Relaxed structures from a DFT study of a Si dangling bond (backed by two Si and one Ge, a centre of the Pb family) near the interface of SiO2 on Si0.5Ge0.5(001) strained to Si

They can include metastable forms and reference structures, such as a clean host or a free molecule. Learned potentials proposed many of the starting structures, and made any amorphous part.

A reaction's end (Ge44H7O69Si89, charge +1), relaxed in r2SCAN:
209
Lattice="10.8886 0 0 0 10.8886 0 0.5626 0.159 30.5215" pbc="T T T"
O 2.864 8.156 0.136
O 8.379 2.666 0.254
Si 4.397 4.143 0.629
Si 1.691 7.082 0.583
Si 3.934 9.319 0.623
Si 1.316 1.239 0.705
Si 9.137 9.1 0.743
Si 7.284 1.54 0.762
Si 9.447 3.782 0.837
Si 7.5 7.346 0.755
Si 2.8 5.393 1.865
Ge 5.621 8.228 1.937
Ge 5.722 2.797 2.046
Si 8.311 5.494 1.993
Ge 0.138 8.229 1.959
Si 2.811 10.876 1.999
Si 8.281 10.818 2.115
Ge 0.108 2.635 2.173
Ge 4.207 6.762 3.299
Ge 4.22 1.385 3.353
Si 1.536 4.082 3.392
Ge 9.714 6.789 3.422
Si 1.491 9.55 3.424
Si 7.022 4.157 3.469
Si 6.88 9.549 3.479
Ge 9.625 1.263 3.553
Si 2.88 8.173 4.734
Si 2.893 2.764 4.782
Si 8.326 2.762 4.848
Ge 0.173 5.395 4.845
Ge 5.558 5.433 4.825
Si 8.309 8.19 4.788
Ge 0.149 10.806 4.925
Ge 5.534 10.896 4.863
Ge 1.557 1.379 6.218
Ge 6.968 1.391 6.238
Si 4.199 4.082 6.23
Ge 1.573 6.814 6.205
Ge 6.978 6.821 6.215
Si 4.159 9.508 6.21
Si 9.668 4.065 6.25
Si 9.614 9.483 6.266
Ge 5.593 2.772 7.646
Si 2.873 5.421 7.633
Si 8.305 5.406 7.612
Ge 0.155 8.168 7.631
Ge 5.582 8.212 7.623
Si 2.849 10.852 7.621
Si 8.292 10.863 7.636
Ge 0.166 2.74 7.654
Ge 4.196 1.355 9.009
Si 1.552 4.077 9.042
Ge 4.209 6.808 9.047
Ge 9.655 6.766 9.021
Si 1.516 9.527 9.035
Si 6.953 9.545 9.046
Ge 9.639 1.347 9.053
Si 6.99 4.093 9.05
Si 2.897 2.743 10.43
Ge 11.038 5.379 10.44
Si 2.861 8.21 10.438
Si 8.304 8.168 10.385
Ge 5.566 10.892 10.449
Si 8.313 2.752 10.461
Ge 5.61 5.419 10.458
Ge 11.028 10.839 10.463
Ge 1.569 1.354 11.834
Si 4.23 4.07 11.849
Ge 1.549 6.774 11.826
Si 9.604 9.479 11.805
Si 4.175 9.569 11.846
Ge 6.939 1.398 11.878
Si 9.665 4.069 11.871
Ge 7.011 6.813 11.858
Ge 11.094 2.743 13.239
Si 2.925 5.416 13.235
Ge 10.951 8.094 13.189
Ge 5.595 8.249 13.187
Si 8.254 10.803 13.186
Si 8.341 5.411 13.278
Si 2.868 10.891 13.307
Ge 5.572 2.799 13.354
Ge 9.641 1.283 14.509
Si 1.465 9.419 14.522
Si 1.599 4.092 14.636
Ge 4.281 6.846 14.607
Si 7.014 4.151 14.738
Si 6.923 9.539 14.662
Ge 4.183 1.399 14.801
Ge 9.634 6.774 14.757
Si 10.863 10.619 15.816
Si 8.346 2.641 15.964
Si 2.794 8.138 15.951
Ge 11.136 5.391 16.084
Ge 5.814 5.712 16.122
Si 8.233 8.207 16.082
Si 3.042 3.017 16.183
Ge 5.626 10.892 16.161
O 1.127 0.716 16.708
H 1.924 0.233 17.048
Si 10.051 3.616 17.208
Si 4.008 9.564 17.314
Si 7.308 1.151 17.439
Si 4.243 4.6 17.364
Si 1.83 6.567 17.409
Si 9.394 9.707 17.378
O 2.297 2.595 17.663
Si 0.776 2.054 17.77
Ge 6.926 7.173 17.796
O 3.063 5.613 17.92
O 8.412 10.915 17.922
H 3.062 10.544 17.976
O 5.022 3.948 18.631
H 9.707 3.941 18.608
O 6.817 1.994 18.742
O 1.12 7.202 18.724
O 10.013 8.949 18.689
Si 5.331 8.557 18.916
O 11.222 1.234 19.073
Si 6.333 3.396 19.397
O 7.562 4.466 19.401
O 9.6 6.402 19.454
Si 10.643 7.655 19.457
Si 8.019 6.017 19.667
O 5.917 9.865 19.731
O 4.735 7.536 20.051
Si 10.93 1.244 20.675
O 5.864 3.119 20.898
O 11.044 8.132 20.944
O 9.339 1.184 21.008
O 0.687 2.613 21.192
O 7.756 6.316 21.247
Si 5.639 10.421 21.241
O 4.653 0.806 21.292
O 0.71 10.77 21.251
O 3.272 2.991 21.514
Si 4.561 7.675 21.668
Si 4.726 2.359 21.757
O 7.047 10.897 21.841
O 1.594 4.979 21.921
Si 10.939 9.433 21.906
O 3.038 7.28 22.021
Si 8.599 0.255 22.132
Si 1.801 3.363 22.091
O 4.936 9.207 22.061
O 9.359 9.714 22.143
O 5.533 6.675 22.469
Si 7.027 6.109 22.694
Si 2.335 6.08 22.852
O 7.001 4.55 23.144
O 5.221 2.533 23.287
O 0.798 9.158 23.297
O 8.745 0.971 23.56
O 1.548 2.823 23.585
O 3.487 5.248 23.625
O 7.716 6.969 23.876
O 1.348 6.692 23.964
Si 6.221 3.505 24.122
H 1.988 3.23 24.34
Si 0.671 8.064 24.482
O 10.021 7.752 24.764
Si 8.104 1.209 25.02
O 7.223 2.566 24.967
O 5.359 4.377 25.177
Si 3.931 5.122 25.167
Si 8.589 7.218 25.221
O 7.2 10.801 25.425
O 2.762 4.197 25.817
O 4.043 6.58 25.837
O 1.363 8.623 25.808
O 9.339 1.434 26.034
O 8.732 5.81 26.023
O 7.959 8.362 26.185
O 5.441 8.836 26.206
Si 6.887 9.555 26.426
H 2.83 10.608 26.366
O 0.779 2.679 26.668
Si 4.553 7.671 26.924
Si 2.155 9.447 26.953
Si 2.055 3.559 27.124
Si 10.175 2.235 27.156
O 9.379 3.612 27.495
Si 8.988 5.191 27.5
O 3.264 8.412 27.569
O 3.146 2.617 27.848
O 5.304 4.171 27.924
O 6.927 10.175 27.928
O 5.43 6.851 28.022
O 1.648 4.777 28.093
O 1.108 9.963 28.076
O 10.207 6.038 28.187
O 5.415 1.467 28.251
O 7.623 5.362 28.344
O 10.364 1.193 28.39
Si 4.596 2.832 28.524
Si 6.038 5.463 28.601
Si 6.175 0.239 28.998
Si 0.6 5.539 29.053
Si 11.026 10.768 29.087
O 9.912 9.746 29.689
O 1.417 6.733 29.778
H 7.761 7.275 29.847
O 5.104 10.225 29.818
O 7.263 0.913 29.979
O 4.446 3.13 30.112
O 10.922 4.477 30.123
H 2.446 2.289 30.218
O 5.762 5.395 30.206
O 0.946 0.328 30.41

A reaction's end (Ge44H7O69Si89, charge +1), relaxed in r2SCAN:
209
Lattice="10.8886 0 0 0 10.8886 0 0.5626 0.159 30.5215" pbc="T T T"
O 2.864 8.157 0.132
O 8.379 2.667 0.247
Si 4.396 4.144 0.622
Si 1.69 7.082 0.576
Si 3.934 9.319 0.617
Si 1.316 1.236 0.698
Si 7.499 7.345 0.747
Si 9.136 9.1 0.733
Si 7.283 1.541 0.753
Si 9.449 3.782 0.827
Si 2.799 5.393 1.859
Ge 5.622 8.227 1.931
Ge 5.721 2.797 2.039
Si 8.312 5.494 1.984
Ge 0.137 8.23 1.951
Si 2.811 10.876 1.995
Si 8.281 10.818 2.106
Ge 0.109 2.635 2.165
Ge 4.221 1.386 3.347
Ge 4.207 6.762 3.292
Si 1.536 4.081 3.384
Ge 9.714 6.789 3.414
Si 1.49 9.549 3.417
Ge 9.625 1.262 3.544
Si 7.023 4.157 3.459
Si 6.881 9.55 3.47
Si 2.879 8.171 4.73
Si 2.892 2.763 4.778
Si 8.325 2.761 4.842
Ge 0.173 5.394 4.838
Ge 5.559 5.433 4.818
Si 8.31 8.19 4.782
Ge 0.148 10.806 4.917
Ge 5.534 10.895 4.857
Ge 1.554 1.377 6.209
Ge 6.967 1.39 6.232
Si 4.199 4.083 6.223
Si 9.669 4.064 6.242
Ge 1.571 6.812 6.199
Ge 6.978 6.821 6.207
Si 4.16 9.507 6.202
Si 9.615 9.483 6.259
Ge 0.166 2.739 7.65
Ge 5.589 2.77 7.642
Si 2.872 5.42 7.63
Si 8.305 5.406 7.605
Ge 0.153 8.167 7.629
Ge 5.582 8.21 7.619
Si 2.847 10.849 7.614
Si 8.294 10.865 7.632
Ge 9.641 1.349 9.05
Ge 4.189 1.354 8.999
Si 1.551 4.076 9.038
Si 6.991 4.092 9.041
Ge 4.209 6.807 9.043
Ge 9.654 6.762 9.016
Si 1.518 9.524 9.03
Si 6.954 9.545 9.037
Si 2.893 2.738 10.432
Ge 11.034 5.377 10.44
Si 2.859 8.204 10.44
Si 8.305 8.168 10.383
Ge 5.564 10.892 10.436
Si 8.315 2.758 10.459
Ge 5.607 5.414 10.455
Ge 11.034 10.841 10.461
Ge 1.563 1.358 11.84
Si 4.234 4.062 11.848
Ge 1.545 6.768 11.827
Si 9.612 9.473 11.797
Si 4.176 9.573 11.835
Ge 6.931 1.403 11.86
Si 9.669 4.066 11.876
Ge 7.015 6.804 11.851
Si 2.91 5.395 13.235
Ge 10.961 8.101 13.196
Ge 5.591 8.248 13.185
Si 8.255 10.814 13.156
Ge 11.078 2.728 13.261
Si 8.344 5.414 13.287
Si 2.871 10.883 13.308
Ge 5.574 2.789 13.359
Ge 9.631 1.245 14.511
Si 1.457 9.444 14.525
Ge 4.297 6.817 14.588
Si 6.947 9.532 14.627
Si 1.599 4.072 14.652
Si 7.026 4.137 14.739
Ge 4.163 1.403 14.798
Ge 9.647 6.775 14.759
Si 2.775 8.124 15.937
Si 10.955 10.702 15.874
Si 8.388 2.654 15.967
Ge 11.132 5.376 16.099
Ge 5.817 5.698 16.123
Si 8.268 8.244 16.083
Si 3.031 2.989 16.224
Ge 5.653 10.917 16.151
O 1.133 0.813 16.62
Si 10.102 3.583 17.247
Si 4.179 9.417 17.166
Si 7.343 1.172 17.441
Si 4.239 4.592 17.371
Si 1.829 6.56 17.417
Si 9.448 9.747 17.376
Si 0.826 1.964 17.728
O 2.316 2.628 17.713
Ge 6.949 7.176 17.761
O 3.075 5.625 17.924
O 8.424 10.924 17.926
O 5.026 3.963 18.645
H 9.686 3.965 18.61
O 6.821 2.006 18.738
O 1.122 7.207 18.729
O 10.011 8.957 18.697
Si 5.346 8.568 18.934
O 11.202 1.2 19.055
Si 6.336 3.404 19.402
O 7.559 4.482 19.41
H 3.088 10.915 19.444
O 9.6 6.416 19.457
Si 10.647 7.669 19.46
H 2.531 10.429 19.527
Si 8.025 6.026 19.672
O 5.914 9.877 19.741
O 4.745 7.54 20.05
Si 10.927 1.24 20.648
O 5.876 3.118 20.904
O 9.338 1.183 21.006
O 11.048 8.138 20.95
O 0.692 2.609 21.165
O 7.755 6.336 21.248
O 4.666 0.813 21.322
Si 5.643 10.424 21.259
O 0.702 10.777 21.266
O 3.279 2.996 21.509
Si 4.56 7.675 21.671
Si 4.732 2.371 21.767
O 1.594 4.975 21.912
Si 10.941 9.438 21.915
O 7.054 10.887 21.854
O 3.037 7.276 22.012
Si 8.606 0.259 22.136
Si 1.798 3.356 22.07
O 4.934 9.206 22.066
O 9.361 9.715 22.163
O 5.532 6.676 22.471
Si 7.03 6.12 22.695
Si 2.333 6.074 22.842
O 7.014 4.56 23.146
O 5.221 2.555 23.297
O 0.804 9.158 23.303
O 8.745 0.985 23.561
O 1.544 2.817 23.567
O 3.488 5.25 23.62
O 7.716 6.983 23.877
O 1.347 6.686 23.955
Si 6.229 3.522 24.127
H 1.993 3.221 24.317
Si 0.676 8.058 24.481
O 10.027 7.749 24.769
Si 8.102 1.217 25.019
O 7.225 2.578 24.975
O 5.369 4.403 25.178
Si 3.932 5.129 25.162
Si 8.59 7.224 25.22
O 7.194 10.81 25.421
O 2.771 4.193 25.809
O 4.029 6.586 25.837
O 1.371 8.608 25.81
O 9.334 1.432 26.04
O 8.725 5.815 26.022
O 7.964 8.372 26.183
O 5.444 8.835 26.197
Si 6.887 9.56 26.419
H 2.825 10.609 26.354
O 0.778 2.68 26.659
Si 4.553 7.676 26.919
Si 2.157 9.447 26.948
Si 2.054 3.56 27.113
Si 10.176 2.237 27.153
O 9.382 3.616 27.492
Si 8.985 5.193 27.497
O 3.272 8.424 27.572
O 3.14 2.618 27.847
O 5.299 4.171 27.92
O 6.923 10.177 27.923
O 5.431 6.852 28.014
O 1.644 4.782 28.078
O 1.109 9.965 28.07
O 5.409 1.468 28.246
O 10.202 6.043 28.186
O 7.621 5.358 28.343
O 10.37 1.2 28.39
Si 4.591 2.833 28.519
Si 6.035 5.463 28.594
Si 6.172 0.241 28.991
Si 0.599 5.54 29.044
Si 11.028 10.769 29.081
O 9.911 9.747 29.679
O 1.418 6.732 29.771
H 7.759 7.274 29.839
O 5.103 10.228 29.814
O 7.261 0.916 29.971
O 4.443 3.13 30.108
O 10.927 4.475 30.114
H 2.444 2.282 30.207
O 5.758 5.397 30.2
O 0.945 0.321 30.409

A reaction's end (Ge44H7O69Si89, charge +1), relaxed in r2SCAN:
209
Lattice="10.8886 0 0 0 10.8886 0 0.5626 0.159 30.5215" pbc="T T T"
O 2.864 8.151 0.139
O 8.379 2.662 0.252
Si 4.389 4.139 0.631
Si 1.691 7.077 0.586
Si 3.933 9.313 0.629
Si 1.315 1.228 0.705
Si 9.134 9.095 0.746
Si 7.282 1.537 0.757
Si 9.45 3.776 0.835
Si 7.498 7.341 0.759
Si 2.798 5.39 1.872
Ge 5.622 8.224 1.942
Ge 5.72 2.794 2.044
Si 8.314 5.489 1.993
Ge 0.138 8.226 1.961
Si 2.811 10.871 2.004
Si 8.278 10.816 2.114
Ge 0.11 2.63 2.172
Ge 4.208 6.76 3.305
Ge 4.22 1.383 3.356
Si 1.535 4.077 3.396
Ge 9.715 6.786 3.425
Si 1.491 9.546 3.429
Si 7.023 4.154 3.468
Si 6.881 9.548 3.482
Ge 9.624 1.261 3.553
Si 2.882 8.172 4.74
Si 2.895 2.762 4.787
Ge 0.175 5.393 4.849
Ge 5.562 5.431 4.828
Si 8.312 8.189 4.791
Si 8.328 2.762 4.851
Ge 0.149 10.807 4.926
Ge 5.535 10.896 4.867
Ge 1.556 1.379 6.222
Ge 6.97 1.391 6.242
Si 4.202 4.082 6.234
Ge 1.575 6.813 6.21
Ge 6.981 6.822 6.219
Si 4.162 9.508 6.216
Si 9.669 4.065 6.256
Si 9.618 9.482 6.269
Si 2.878 5.421 7.638
Si 8.309 5.409 7.618
Ge 0.16 8.169 7.636
Ge 5.588 8.215 7.629
Si 2.847 10.852 7.625
Si 8.298 10.865 7.639
Ge 0.172 2.746 7.662
Ge 5.596 2.773 7.651
Ge 4.192 1.359 9.009
Ge 9.66 6.769 9.028
Si 1.521 9.525 9.045
Ge 9.646 1.35 9.057
Si 1.559 4.085 9.054
Si 6.994 4.096 9.056
Ge 4.215 6.809 9.052
Si 6.962 9.549 9.05
Si 2.903 2.747 10.442
Si 2.87 8.207 10.448
Si 8.316 8.174 10.394
Ge 5.566 10.895 10.441
Si 8.323 2.76 10.463
Ge 5.614 5.423 10.467
Ge 11.049 5.392 10.453
Ge 11.034 10.843 10.47
Ge 1.577 1.356 11.844
Si 9.611 9.488 11.819
Si 4.191 9.569 11.848
Ge 6.935 1.406 11.863
Si 4.233 4.078 11.864
Si 9.679 4.074 11.876
Ge 1.552 6.789 11.853
Ge 7.02 6.817 11.863
Ge 11.078 2.72 13.249
Ge 10.981 8.139 13.221
Ge 5.606 8.249 13.198
Si 8.232 10.811 13.173
Si 2.928 5.418 13.26
Si 8.361 5.423 13.279
Si 2.879 10.881 13.307
Ge 5.597 2.816 13.36
Ge 9.621 1.252 14.501
Si 1.575 4.081 14.646
Ge 4.285 6.859 14.625
Si 1.491 9.455 14.577
Si 7.05 4.157 14.745
Si 6.936 9.541 14.67
Ge 4.234 1.36 14.784
Ge 9.654 6.793 14.752
Si 10.979 10.762 15.864
Si 8.394 2.659 15.974
Si 2.831 8.169 15.987
Si 3.106 3.01 16.1
Ge 11.142 5.409 16.094
Ge 5.869 5.75 16.113
Si 8.302 8.259 16.081
Ge 5.649 10.879 16.192
O 1.093 1.004 16.559
Si 10.059 3.671 17.271
Si 4.281 4.623 17.313
Si 7.344 1.164 17.433
Si 1.847 6.578 17.405
Si 3.993 9.616 17.373
Si 9.488 9.77 17.376
Si 0.698 2.006 17.756
O 2.323 2.576 17.824
Ge 6.968 7.229 17.786
O 3.056 5.566 17.902
O 8.45 10.936 17.926
H 3.063 10.577 18.033
H 2.701 3.02 18.601
O 4.965 3.887 18.605
H 9.644 4.033 18.637
O 6.834 2.008 18.734
O 1.134 7.172 18.741
O 10.047 8.958 18.688
Si 5.351 8.579 18.91
O 11.168 1.164 19.054
Si 6.32 3.402 19.373
O 7.505 4.513 19.366
O 9.6 6.418 19.469
Si 10.659 7.66 19.458
Si 8.011 6.049 19.657
O 5.963 9.864 19.749
O 4.767 7.539 20.043
Si 10.909 1.23 20.66
O 5.859 3.131 20.877
O 11.06 8.134 20.948
O 9.327 1.196 21.029
O 0.699 2.615 21.112
O 7.747 6.316 21.244
Si 5.643 10.425 21.245
O 4.652 0.812 21.266
O 0.701 10.779 21.27
O 3.264 2.998 21.41
Si 4.716 2.366 21.723
Si 4.564 7.681 21.655
O 1.592 4.973 21.897
Si 10.931 9.432 21.907
O 7.031 10.917 21.883
Si 1.802 3.357 22.037
O 3.039 7.271 21.993
Si 8.593 0.251 22.147
O 4.918 9.217 22.054
O 9.344 9.705 22.121
O 5.53 6.691 22.476
Si 7.019 6.11 22.691
Si 2.332 6.079 22.829
O 6.979 4.548 23.133
O 5.168 2.558 23.26
O 0.775 9.164 23.306
O 1.582 2.779 23.52
O 8.769 0.942 23.583
O 3.477 5.245 23.611
O 1.338 6.692 23.933
O 7.718 6.956 23.878
Si 6.192 3.503 24.104
H 1.99 3.195 24.288
Si 0.663 8.056 24.478
O 10.018 7.738 24.776
O 7.19 2.543 24.927
Si 8.086 1.197 25.022
O 5.339 4.368 25.171
Si 3.911 5.113 25.157
Si 8.582 7.208 25.226
O 7.18 10.791 25.422
O 2.739 4.182 25.792
O 4.019 6.566 25.838
O 1.367 8.603 25.803
O 8.724 5.802 26.032
O 9.299 1.442 26.057
O 7.948 8.355 26.184
O 5.429 8.82 26.199
Si 6.871 9.544 26.425
H 2.82 10.598 26.362
O 0.761 2.671 26.659
Si 4.539 7.659 26.92
Si 2.147 9.436 26.951
Si 2.038 3.554 27.11
Si 10.16 2.233 27.167
O 9.376 3.615 27.513
Si 8.981 5.192 27.513
O 3.256 8.405 27.571
O 3.133 2.622 27.84
O 5.298 4.164 27.922
O 6.909 10.168 27.924
O 5.419 6.842 28.016
O 1.631 4.78 28.07
O 1.095 9.953 28.069
O 10.196 6.043 28.2
O 5.396 1.461 28.253
O 10.362 1.188 28.395
O 7.613 5.36 28.351
Si 4.582 2.83 28.523
Si 6.027 5.457 28.602
Si 6.165 0.236 28.998
Si 0.597 5.536 29.052
Si 11.022 10.759 29.088
O 9.907 9.74 29.69
O 1.422 6.722 29.778
O 5.101 10.223 29.825
H 7.757 7.272 29.851
O 7.258 0.915 29.97
O 4.432 3.131 30.111
O 10.928 4.467 30.118
H 2.442 2.274 30.212
O 5.749 5.393 30.206
O 0.948 0.313 30.409

A reaction's end (Ge44H7O69Si89, charge +1), relaxed in r2SCAN:
209
Lattice="10.8886 0 0 0 10.8886 0 0.5626 0.159 30.5215" pbc="T T T"
O 2.863 8.154 0.133
O 8.379 2.663 0.248
Si 4.391 4.142 0.621
Si 1.69 7.08 0.576
Si 3.935 9.316 0.615
Si 1.313 1.231 0.697
Si 7.497 7.341 0.748
Si 9.134 9.095 0.734
Si 7.283 1.537 0.751
Si 9.449 3.778 0.829
Si 2.797 5.391 1.861
Ge 5.62 8.224 1.932
Ge 5.718 2.794 2.036
Si 8.311 5.49 1.985
Ge 0.136 8.226 1.952
Si 2.81 10.873 1.994
Si 8.28 10.815 2.107
Ge 0.11 2.631 2.166
Ge 4.22 1.383 3.346
Ge 4.205 6.759 3.293
Si 1.535 4.078 3.385
Ge 9.713 6.786 3.415
Si 1.49 9.546 3.416
Ge 9.624 1.259 3.544
Si 7.02 4.153 3.458
Si 6.88 9.547 3.471
Si 2.878 8.169 4.732
Si 2.891 2.761 4.779
Si 8.323 2.759 4.843
Ge 0.172 5.392 4.84
Ge 5.558 5.43 4.818
Si 8.309 8.187 4.783
Ge 0.148 10.803 4.918
Ge 5.533 10.893 4.857
Ge 1.554 1.374 6.21
Ge 6.966 1.387 6.232
Si 4.198 4.081 6.223
Si 9.668 4.061 6.243
Ge 1.57 6.809 6.201
Ge 6.977 6.818 6.207
Si 4.159 9.505 6.203
Si 9.615 9.481 6.26
Ge 5.589 2.768 7.644
Si 2.872 5.418 7.632
Si 8.305 5.404 7.607
Ge 0.153 8.165 7.631
Ge 5.582 8.208 7.62
Si 2.846 10.847 7.616
Si 8.293 10.862 7.634
Ge 0.165 2.737 7.651
Ge 4.189 1.353 9.001
Si 1.551 4.074 9.04
Si 6.991 4.09 9.043
Ge 4.208 6.805 9.044
Ge 9.653 6.76 9.018
Si 1.517 9.522 9.031
Si 6.954 9.543 9.039
Ge 9.642 1.346 9.051
Si 2.893 2.737 10.436
Ge 11.035 5.376 10.442
Si 2.859 8.203 10.442
Si 8.305 8.167 10.387
Ge 5.564 10.891 10.438
Si 8.315 2.756 10.46
Ge 5.606 5.413 10.458
Ge 11.034 10.839 10.464
Ge 1.564 1.355 11.843
Ge 1.546 6.766 11.829
Si 9.614 9.471 11.801
Si 4.176 9.572 11.836
Ge 6.932 1.401 11.861
Si 4.234 4.061 11.851
Si 9.67 4.064 11.876
Ge 7.015 6.802 11.853
Si 2.912 5.396 13.24
Ge 10.964 8.1 13.201
Ge 5.589 8.247 13.189
Si 8.255 10.812 13.159
Ge 11.079 2.727 13.264
Si 8.345 5.413 13.29
Si 2.872 10.882 13.313
Ge 5.576 2.788 13.361
Ge 9.632 1.244 14.512
Si 1.462 9.439 14.533
Ge 4.294 6.821 14.594
Si 6.945 9.531 14.63
Si 1.598 4.072 14.654
Si 7.027 4.137 14.741
Ge 4.168 1.401 14.801
Ge 9.649 6.771 14.762
Si 10.957 10.702 15.873
Si 8.391 2.653 15.971
Si 2.786 8.133 15.954
Ge 11.133 5.373 16.106
Ge 5.817 5.7 16.124
Si 8.267 8.243 16.084
Si 3.034 2.989 16.223
Ge 5.65 10.91 16.159
O 1.132 0.816 16.618
Si 4.152 9.453 17.203
Si 10.104 3.579 17.256
Si 7.342 1.169 17.439
Si 4.239 4.594 17.37
Si 1.83 6.562 17.422
Si 9.448 9.746 17.374
Si 0.833 1.96 17.735
O 2.321 2.628 17.712
Ge 6.951 7.173 17.763
O 3.075 5.624 17.926
O 8.428 10.925 17.924
O 5.028 3.963 18.642
H 9.685 3.963 18.617
O 6.822 2.005 18.736
O 1.121 7.2 18.738
O 10.011 8.954 18.692
Si 5.354 8.572 18.936
O 11.234 1.187 19.065
Si 6.334 3.399 19.402
O 7.557 4.478 19.417
O 9.598 6.419 19.467
Si 10.645 7.672 19.465
Si 8.024 6.022 19.678
O 5.938 9.873 19.746
H 2.662 9.274 19.847
O 4.772 7.535 20.056
H 2.677 9.943 20.174
Si 10.921 1.258 20.652
O 5.862 3.106 20.899
O 9.326 1.202 20.992
O 11.043 8.158 20.951
O 0.672 2.639 21.155
O 4.634 0.802 21.299
O 7.751 6.33 21.253
Si 5.64 10.432 21.253
O 0.686 10.811 21.307
O 3.263 2.996 21.506
Si 4.575 7.68 21.675
Si 4.713 2.359 21.755
O 1.596 4.995 21.898
Si 10.921 9.455 21.918
O 7.036 10.936 21.854
O 3.048 7.287 22.012
Si 8.595 0.279 22.124
Si 1.785 3.375 22.061
O 4.958 9.207 22.073
O 9.336 9.726 22.138
O 5.533 6.674 22.484
Si 7.027 6.108 22.7
Si 2.337 6.086 22.836
O 7.002 4.547 23.143
O 5.206 2.539 23.286
O 0.771 9.168 23.312
O 8.755 0.988 23.556
O 1.52 2.841 23.558
O 3.482 5.25 23.616
O 1.351 6.699 23.948
O 7.721 6.965 23.881
Si 6.214 3.504 24.118
H 1.975 3.237 24.309
Si 0.669 8.061 24.483
O 10.027 7.733 24.788
Si 8.102 1.211 25.012
O 7.211 2.562 24.966
O 5.355 4.382 25.172
Si 3.926 5.123 25.157
Si 8.588 7.21 25.228
O 7.204 10.796 25.412
O 2.759 4.195 25.805
O 4.034 6.579 25.834
O 1.372 8.614 25.808
O 9.329 1.433 26.038
O 8.719 5.8 26.03
O 7.958 8.358 26.189
O 5.441 8.833 26.194
Si 6.887 9.553 26.415
H 2.831 10.608 26.365
O 0.775 2.676 26.66
Si 4.554 7.67 26.915
Si 2.159 9.443 26.95
Si 2.05 3.557 27.111
Si 10.172 2.231 27.154
O 9.379 3.608 27.503
Si 8.983 5.184 27.505
O 3.272 8.414 27.57
O 3.141 2.617 27.84
O 5.3 4.169 27.92
O 6.922 10.176 27.917
O 5.435 6.85 28.012
O 1.644 4.776 28.081
O 1.113 9.957 28.076
O 5.408 1.466 28.248
O 10.201 6.036 28.19
O 10.368 1.189 28.387
O 7.621 5.352 28.355
Si 4.59 2.832 28.517
Si 6.034 5.461 28.596
Si 6.173 0.238 28.988
Si 0.6 5.535 29.046
Si 11.026 10.761 29.082
O 9.91 9.739 29.68
O 1.419 6.728 29.771
H 7.757 7.271 29.84
O 5.105 10.223 29.813
O 7.262 0.911 29.969
O 4.436 3.13 30.106
O 10.929 4.472 30.118
H 2.44 2.274 30.201
O 5.751 5.397 30.201
O 0.938 0.316 30.413
